Relaxed crystal structures

Lu4Hf3O12 (P-1), relaxed in PBE0:
{"group": "P-1", "cell": {"a": 6.274, "b": 6.357, "c": 12.595, "alpha": 99.37, "beta": 99.27, "gamma": 99.38}, "sites": [["Lu", "2i", 0.1111, 0.1345, 0.4029], ["Lu", "2i", 0.1887, 0.3899, 0.6823], ["Lu", "2i", 0.202, 0.3897, 0.1817], ["Lu", "2i", 0.3584, 0.6905, 0.9472], ["Hf", "2i", 0.108, 0.1426, 0.9058], ["Hf", "2i", 0.3538, 0.6738, 0.447], ["Hf", "2i", 0.4927, 0.994, 0.7478], ["O", "2i", 0.0705, 0.4155, 0.842], ["O", "2i", 0.0689, 0.832, 0.9623], ["O", "2i", 0.0889, 0.8193, 0.4618], ["O", "2i", 0.0916, 0.4312, 0.3425], ["O", "2i", 0.1787, 0.0565, 0.715], ["O", "2i", 0.1831, 0.0384, 0.2035], ["O", "2i", 0.3138, 0.407, 0.0305], ["O", "2i", 0.3271, 0.4242, 0.5355], ["O", "2i", 0.4222, 0.6956, 0.2914], ["O", "2i", 0.4246, 0.6816, 0.7786], ["O", "2i", 0.4272, 0.0814, 0.9061], ["O", "2i", 0.4671, 0.1097, 0.4111]]}

HfO2 (I41/amd), relaxed in PBE0:
{"group": "I4_1/amd", "origin": 1, "cell": {"a": 3.993, "c": 10.574}, "sites": [["Hf", "4a", 0, 0, 0], ["O", "8e", 0, 0, 0.2014]]}

HfO2 (I4/m), relaxed in PBE0:
{"group": "I4/m", "cell": {"a": 10.856, "c": 3.234}, "sites": [["Hf", "8h", 0.3462, 0.1619, 0], ["O", "8h", 0.1606, 0.2185, 0], ["O", "8h", 0.5364, 0.1637, 0]]}

HfO2 (Pnma), relaxed in PBE0:
{"group": "Pbnm", "cell": {"a": 5.183, "b": 10.139, "c": 3.239}, "sites": [["Hf", "4c", 0.995, 0.8603, 0.25], ["O", "4c", 0.7986, 0.2228, 0.25], ["O", "4c", 0.1764, 0.0455, 0.25]]}

Lu2O3 (C2/m), relaxed in PBE0:
{"group": "C2/m", "cell": {"a": 12.685, "b": 3.35, "c": 7.036, "beta": 109.23}, "sites": [["Lu", "4i", 0.137, 0, 0.8146], ["Lu", "4i", 0.3541, 0, 0.685], ["O", "4i", 0.2129, 0, 0.1459], ["O", "4i", 0.4674, 0, 0.2], ["O", "4i", 0.8405, 0, 0.4822]]}

Sc2O3 (C2/m), relaxed in PBE0:
{"group": "C2/m", "cell": {"a": 11.81, "b": 3.151, "c": 6.752, "beta": 107.22}, "sites": [["Sc", "4i", 0.1382, 0, 0.8219], ["Sc", "4i", 0.3535, 0, 0.6734], ["O", "4i", 0.2094, 0, 0.1454], ["O", "4i", 0.4689, 0, 0.2045], ["O", "4i", 0.8413, 0, 0.4753]]}

HfO2 (C2/m), relaxed in r2SCAN:
{"group": "C2/m", "cell": {"a": 13.132, "b": 3.963, "c": 6.995, "beta": 107.14}, "sites": [["Hf", "4i", 0.1932, 0, 0.2877], ["Hf", "4i", 0.101, 0, 0.711], ["O", "4i", 0.1302, 0, 0.0037], ["O", "4i", 0.261, 0, 0.6468], ["O", "4i", 0.0591, 0, 0.3775], ["O", "4i", 0.3567, 0, 0.2926]]}

HfO2 (I4/m), relaxed in PBE0:
{"group": "I4/m", "cell": {"a": 17.475, "c": 3.992}, "sites": [["Hf", "8h", 0.369, 0.1435, 0], ["Hf", "8h", 0.1809, 0.2049, 0], ["Hf", "8h", 0.0062, 0.2697, 0], ["O", "8h", 0.247, 0.1091, 0], ["O", "8h", 0.0759, 0.1764, 0], ["O", "8h", 0.3018, 0.2601, 0], ["O", "8h", 0.1302, 0.3221, 0], ["O", "8h", 0.4682, 0.2101, 0], ["O", "8h", 0.3779, 0.0359, 0]]}

Lu2HfO5 (Cmcm), relaxed in PBE0:
{"group": "Cmcm", "cell": {"a": 4.052, "b": 10.96, "c": 10.747}, "sites": [["Hf", "4c", 0, 0.1791, 0.25], ["Lu", "8f", 0, 0.1394, 0.5644], ["O", "4c", 0, 0.7402, 0.25], ["O", "8f", 0, 0.0483, 0.1184], ["O", "8f", 0, 0.2937, 0.0851]]}

Lu2HfO5 (Cmc21), relaxed in PBE0:
{"group": "Cmc2_1", "cell": {"a": 4.037, "b": 10.844, "c": 10.895}, "sites": [["Lu", "4a", 0, 0.1866, 0.25], ["Hf", "4a", 0, 0.1369, 0.562], ["Lu", "4a", 0, 0.1367, 0.936], ["O", "4a", 0, 0.7713, 0.2418], ["O", "4a", 0, 0.0396, 0.1162], ["O", "4a", 0, 0.0525, 0.3933], ["O", "4a", 0, 0.3099, 0.0726], ["O", "4a", 0, 0.2931, 0.4337]]}

Lu4HfO8 (Cmc21), relaxed in PBE0:
{"group": "Cmc2_1", "cell": {"a": 4.103, "b": 10.915, "c": 17.805}, "sites": [["Lu", "4a", 0, 0.2003, 0.3475], ["Lu", "4a", 0, 0.1867, 0.1538], ["Hf", "4a", 0, 0.1448, 0.5359], ["Lu", "4a", 0, 0.1302, 0.965], ["Lu", "4a", 0, 0.114, 0.7458], ["O", "4a", 0, 0.0755, 0.2534], ["O", "4a", 0, 0.0581, 0.4335], ["O", "4a", 0, 0.0286, 0.0768], ["O", "4a", 0, 0.3285, 0.2458], ["O", "4a", 0, 0.3028, 0.463], ["O", "4a", 0, 0.3049, 0.0432], ["O", "4a", 0, 0.2364, 0.6433], ["O", "4a", 0, 0.2195, 0.8509]]}

Lu2O3 (Amm2), relaxed in PBE0:
{"group": "Amm2", "cell": {"a": 3.538, "b": 4.205, "c": 10.962}, "sites": [["Lu", "2a", 0, 0, 0.8135], ["Lu", "2b", 0.5, 0, 0.128], ["O", "2a", 0, 0, 0.0047], ["O", "2a", 0, 0, 0.262], ["O", "2b", 0.5, 0, 0.7003]]}

Lu2O3 (Immm), relaxed in PBE0:
{"group": "Immm", "cell": {"a": 6.95, "b": 10.556, "c": 4.357}, "sites": [["Lu", "4e", 0.2298, 0, 0], ["Lu", "4g", 0, 0.3378, 0], ["O", "4g", 0, 0.1371, 0], ["O", "4h", 0, 0.3644, 0.5], ["O", "4f", 0.2034, 0.5, 0]]}

Lu4HfO8 (Cmc21), relaxed in r2SCAN:
{"group": "Cmc2_1", "cell": {"a": 4.095, "b": 10.884, "c": 17.735}, "sites": [["Lu", "4a", 0, 0.2017, 0.3475], ["Lu", "4a", 0, 0.1867, 0.154], ["Hf", "4a", 0, 0.1455, 0.536], ["Lu", "4a", 0, 0.1294, 0.965], ["Lu", "4a", 0, 0.1133, 0.7455], ["O", "4a", 0, 0.0761, 0.2538], ["O", "4a", 0, 0.0587, 0.433], ["O", "4a", 0, 0.0282, 0.0774], ["O", "4a", 0, 0.3297, 0.2455], ["O", "4a", 0, 0.3045, 0.463], ["O", "4a", 0, 0.3047, 0.0431], ["O", "4a", 0, 0.2376, 0.6436], ["O", "4a", 0, 0.2189, 0.8509]]}

Lu4HfO8 (Cmcm), relaxed in r2SCAN:
{"group": "Cmcm", "cell": {"a": 4.09, "b": 10.869, "c": 17.932}, "sites": [["Lu", "8f", 0, 0.1899, 0.3489], ["Lu", "8f", 0, 0.1375, 0.5346], ["Hf", "4c", 0, 0.1198, 0.75], ["O", "4c", 0, 0.062, 0.25], ["O", "8f", 0, 0.0456, 0.4256], ["O", "4c", 0, 0.3404, 0.25], ["O", "8f", 0, 0.2987, 0.4522], ["O", "8f", 0, 0.2287, 0.6575]]}

Lu6HfO11 (Cmc21), relaxed in PBE0:
{"group": "Cmc2_1", "cell": {"a": 4.134, "b": 10.952, "c": 24.619}, "sites": [["Lu", "4a", 0, 0.2189, 0.25], ["Lu", "4a", 0, 0.2143, 0.3906], ["Lu", "4a", 0, 0.1834, 0.1116], ["Hf", "4a", 0, 0.1552, 0.5258], ["Lu", "4a", 0, 0.1204, 0.9767], ["Lu", "4a", 0, 0.1065, 0.6699], ["Lu", "4a", 0, 0.0929, 0.8224], ["O", "4a", 0, 0.0971, 0.3201], ["O", "4a", 0, 0.0807, 0.186], ["O", "4a", 0, 0.0671, 0.4521], ["O", "4a", 0, 0.0158, 0.0594], ["O", "4a", 0, 0.3516, 0.3221], ["O", "4a", 0, 0.3359, 0.1717], ["O", "4a", 0, 0.3145, 0.4751], ["O", "4a", 0, 0.2962, 0.0308], ["O", "4a", 0, 0.2469, 0.6021], ["O", "4a", 0, 0.2091, 0.8957], ["O", "4a", 0, 0.2027, 0.7475]]}
